Relaxed surfaces of MoP6As7Hg7 (R3)

Miller indices refer to the conventional cell with roughly a = 9.1 Å, c = 21.0 Å. A slab's termination, or an adsorbate's site, needn't be the most stable one. Unless it was free, the lattice is the bulk crystal's, which may come from another functional.

A (10-14) slab (21 As, 21 Hg, 3 Mo and 18 P atoms, net moment 3 μB), relaxed in r2SCAN+rVV10 with the first 30 atoms held:
63
Lattice="9.0978 0 0 0 12.6279 0 0 0 29.4107" pbc="T T F"
Hg 3.586 11.38 11.662
P 6.465 3.608 11.887
As 5.21 5.602 12.098
P 0.686 2.593 12.412
As 8.507 4.562 12.532
Hg 6.514 9.935 12.626
Hg 0.427 9.332 12.98
P 3.917 1.759 13.121
As 2.557 3.685 13.376
P 7.139 0.758 13.636
Hg 3.546 8.548 13.551
As 5.879 2.732 14.012
P 1.273 12.397 14.295
Hg 7.234 7.262 14.361
Mo 4.549 11.178 14.448
As 0 1.751 14.514
Hg 1.436 6.647 14.771
As 3.273 0.697 15.11
Hg 4.549 5.582 15.524
P 7.814 10.592 15.652
As 6.416 12.474 15.678
Hg 8.135 4.825 16.034
P 1.916 9.681 16.26
As 0.662 11.675 16.47
P 5.235 8.666 16.784
As 3.958 10.635 16.904
Hg 1.965 3.38 16.998
Hg 4.976 2.777 17.352
P 8.466 7.832 17.493
As 7.106 9.759 17.749
Hg 1.243 5.725 7.65
Hg 7.207 3.649 8.897
As 1.567 9.211 9.048
Hg 5.082 1.867 9.09
P 8.727 7.918 9.115
P 3.014 7.539 9.377
Hg 1.122 3.247 9.539
As 5.116 8.312 9.508
Hg 2.521 0.793 9.871
Mo 8.758 5.638 10.056
P 6.293 6.369 10.143
Hg 6.614 12.272 10.504
Hg 0.429 11.65 11.036
As 1.878 6.361 11.118
P 3.297 4.506 11.238
As 7.834 7.723 11.247
Hg 7.893 1.93 17.358
P 2.626 6.787 17.902
As 1.341 8.735 18.368
P 5.907 5.91 18.613
Hg 3.63 0.326 18.838
Mo 8.934 4.164 18.792
As 4.53 7.807 18.888
As 7.99 6.563 19.431
Hg 6.546 0.224 19.53
P 3.577 3.975 19.647
Hg 0.402 11.959 19.647
As 1.789 5.548 19.761
P 0.665 2.296 20.119
P 7.025 3.315 20.115
As 5.393 4.992 20.685
As 2.933 2.157 20.775
As 8.784 3.883 21.435

A (01-15) slab (21 As, 21 Hg, 3 Mo and 18 P atoms, net moment 3 μB), relaxed in r2SCAN+rVV10 with the first 29 atoms held:
63
Lattice="9.0978 0 0 4.5489 14.8843 0 0 0 28.2198" pbc="T T F"
P 11.057 9.523 11.594
Hg 7.132 3.313 11.784
As 11.78 11.753 11.755
P 5.181 8.596 12.232
As 5.825 10.85 12.237
Hg 0.963 1.781 12.602
P 8.412 7.577 12.632
As 9.098 9.827 12.884
Hg 4.549 0.973 13.028
P 2.633 6.635 13.279
As 3.219 8.921 13.511
Hg 12.21 14.691 13.61
Mo 9.098 4.331 13.741
P 5.832 5.669 13.794
Hg 6.412 14.038 13.959
As 6.541 7.91 14.051
As 9.689 6.752 14.424
P 3.275 3.62 14.744
Hg 10.101 12.717 14.709
As 3.887 5.878 15.135
Hg 4.122 11.843 15.13
P 6.508 2.572 15.303
As 7.231 4.802 15.464
Hg 7.132 11.246 15.494
P 0.632 1.645 15.941
As 1.276 3.899 15.946
P 3.863 0.626 16.341
Hg 10.061 9.714 16.311
As 4.549 2.876 16.593
Hg 9.096 9.876 7.73
Hg 6.371 10.36 8.215
Hg 11.568 11.059 8.306
P 12.851 13.83 9.22
Hg 9.361 7.421 9.471
Hg 4.082 8.911 9.585
P 6.652 13.154 9.619
As 10.865 14.744 9.94
Hg 3.454 6.174 9.955
Mo 4.641 11.749 10.005
Hg 6.579 6.097 10.159
P 10.181 12.647 10.227
As 5.17 14.268 10.907
Hg 10.096 4.883 11.065
P 7.81 10.481 11.08
Hg 4.128 3.605 11.439
As 8.199 12.758 11.385
Hg 4.67 9.07 16.281
P 11.696 14.661 16.95
Hg 7.633 7.916 17.11
As 7.777 2.022 17.215
P 5.709 13.551 17.351
Mo 9.338 11.985 17.595
As 1.946 0.875 17.729
Hg 10.867 7.219 17.705
As 9.649 14.544 18.1
P 11.639 11.884 18.516
As 3.917 9.988 18.831
As 12.927 13.89 18.775
As 7.226 12.719 18.919
P 9.308 10.044 19.15
P 5.921 10.807 19.464
As 7.245 9.108 19.865
As 10.023 11.986 20.154
